Relaxed structures: P-3m1 MgCl2(0001) on Fm-3m SrF2(111)

4 cells of MgCl2(0001) on 3 of SrF2(111), with [2-1-10] along [1-21]; the film is strained by −2.2% and −2.2% in the plane and +2.9% along its normal. The learned potential PET-MAD placed the film on the substrate, for up to three pairs of terminations. DFT then relaxed up to 6 Å on each side of the interface, with the rest of the substrate held and the rest of the film rigid, and the same atoms of each slab alone.

The interface (32 Cl, 36 F, 16 Mg and 18 Sr atoms), relaxed in r2SCAN+rVV10:
102
Lattice="0 7.0715 0 -6.1241 -3.5358 0 0 0 56" pbc="T T F"
F -6.12 -3.534 7.141
F -4.078 0.002 7.141
F -2.037 3.538 7.141
Sr -6.122 1.178 7.956
Sr -2.039 1.178 7.956
Sr -4.081 4.714 7.956
F -6.12 -1.179 8.795
F -4.079 2.357 8.795
F -2.038 5.893 8.795
F -4.081 -2.356 10.433
F -6.123 1.18 10.433
F -2.04 1.18 10.433
Sr -2.043 -1.178 11.272
Sr -4.085 2.357 11.272
Sr -0.002 2.357 11.272
F -4.083 0 12.109
F 0 0 12.109
F -2.041 3.536 12.109
F -2.041 -1.179 13.776
F -4.083 2.357 13.776
F 0 2.357 13.776
Sr -4.083 0 14.609
Sr 0 0 14.609
Sr -2.041 3.536 14.609
F -4.083 -2.357 15.442
F -2.041 1.179 15.442
F 0 4.714 15.442
F -4.083 0 17.109
F 0 0 17.109
F -2.041 3.536 17.109
Sr -4.083 -2.357 17.943
Sr -2.041 1.179 17.943
Sr 0 4.714 17.943
F -2.041 -1.179 18.776
F -4.083 2.357 18.776
F 0 2.357 18.776
F -4.083 -2.357 20.443
F -2.041 1.179 20.443
F 0 4.714 20.443
Sr -2.041 -1.178 21.277
Sr -4.083 2.357 21.277
Sr 0 2.357 21.277
F -4.083 0 22.116
F 0 0 22.116
F -2.041 3.535 22.116
F -2.049 -1.182 23.747
F -4.077 2.355 23.749
F -6.123 -1.174 23.75
Sr -6.123 -3.534 24.595
Sr -4.082 -0.002 24.59
Sr -2.043 3.536 24.59
F -2.031 1.169 25.372
F -4.09 4.708 25.385
F -0.004 4.729 25.365
Cl -5.97 -3.373 28.215
Cl -2.891 -1.589 28.234
Cl -5.959 0.144 28.249
Cl -2.919 1.944 28.244
Mg -0.868 1.932 29.637
Mg -3.923 3.707 29.629
Mg -0.859 5.465 29.631
Mg -3.923 0.166 29.653
Cl -4.945 -1.612 31.035
Cl -1.877 0.167 31.036
Cl -4.95 1.94 31.035
Cl -1.884 3.704 31.036
Cl -5.964 -3.37 34.146
Cl -2.902 -1.602 34.146
Cl -5.964 0.166 34.146
Cl -2.902 1.933 34.146
Mg -3.923 0.165 35.545
Mg -0.861 1.933 35.545
Mg -3.923 3.701 35.545
Mg -0.861 5.469 35.545
Cl -4.944 -1.603 36.942
Cl -1.882 0.164 36.942
Cl -4.944 1.932 36.942
Cl -1.882 3.7 36.942
Cl -5.964 -3.37 40.158
Cl -2.902 -1.602 40.158
Cl -5.964 0.166 40.158
Cl -2.902 1.933 40.158
Mg -3.923 0.165 41.556
Mg -0.861 1.933 41.556
Mg -3.923 3.701 41.556
Mg -0.861 5.469 41.556
Cl -4.944 -1.603 42.954
Cl -1.882 0.164 42.954
Cl -4.944 1.932 42.954
Cl -1.882 3.7 42.954
Cl -5.966 -3.377 46.059
Cl -2.904 -1.609 46.059
Cl -5.966 0.159 46.059
Cl -2.904 1.927 46.059
Mg -3.924 0.161 47.454
Mg -0.862 1.929 47.454
Mg -3.924 3.696 47.454
Mg -0.862 5.464 47.454
Cl -4.943 -1.608 48.859
Cl -1.881 0.16 48.859
Cl -4.943 1.928 48.859
Cl -1.881 3.696 48.859

The strained slab of P-3m1 MgCl2(0001) alone (32 Cl and 16 Mg atoms), relaxed in r2SCAN+rVV10:
48
Lattice="0 7.0715 0 -6.1241 -3.5358 0 0 0 34.56" pbc="T T F"
Cl -5.959 -3.364 6.976
Cl -2.898 -1.596 6.975
Cl -5.96 0.171 6.978
Cl -2.896 1.941 6.977
Mg -3.917 0.174 8.382
Mg -0.856 1.942 8.386
Mg -3.917 3.709 8.382
Mg -0.856 5.478 8.379
Cl -4.936 -1.596 9.776
Cl -1.874 0.172 9.777
Cl -4.939 1.939 9.776
Cl -1.876 3.708 9.776
Cl -5.958 -3.366 12.872
Cl -2.896 -1.598 12.872
Cl -5.958 0.169 12.872
Cl -2.896 1.937 12.872
Mg -3.917 0.169 14.271
Mg -0.855 1.937 14.271
Mg -3.917 3.705 14.271
Mg -0.855 5.473 14.271
Cl -4.938 -1.599 15.668
Cl -1.876 0.168 15.668
Cl -4.938 1.936 15.668
Cl -1.876 3.704 15.668
Cl -5.958 -3.366 18.884
Cl -2.896 -1.598 18.884
Cl -5.958 0.169 18.884
Cl -2.896 1.937 18.884
Mg -3.917 0.169 20.282
Mg -0.855 1.937 20.282
Mg -3.917 3.705 20.282
Mg -0.855 5.473 20.282
Cl -4.938 -1.599 21.68
Cl -1.876 0.168 21.68
Cl -4.938 1.936 21.68
Cl -1.876 3.704 21.68
Cl -5.96 -3.373 24.785
Cl -2.898 -1.605 24.785
Cl -5.96 0.163 24.785
Cl -2.898 1.931 24.785
Mg -3.918 0.165 26.18
Mg -0.856 1.933 26.18
Mg -3.918 3.7 26.18
Mg -0.856 5.468 26.18
Cl -4.937 -1.604 27.585
Cl -1.875 0.164 27.585
Cl -4.937 1.932 27.585
Cl -1.875 3.7 27.585
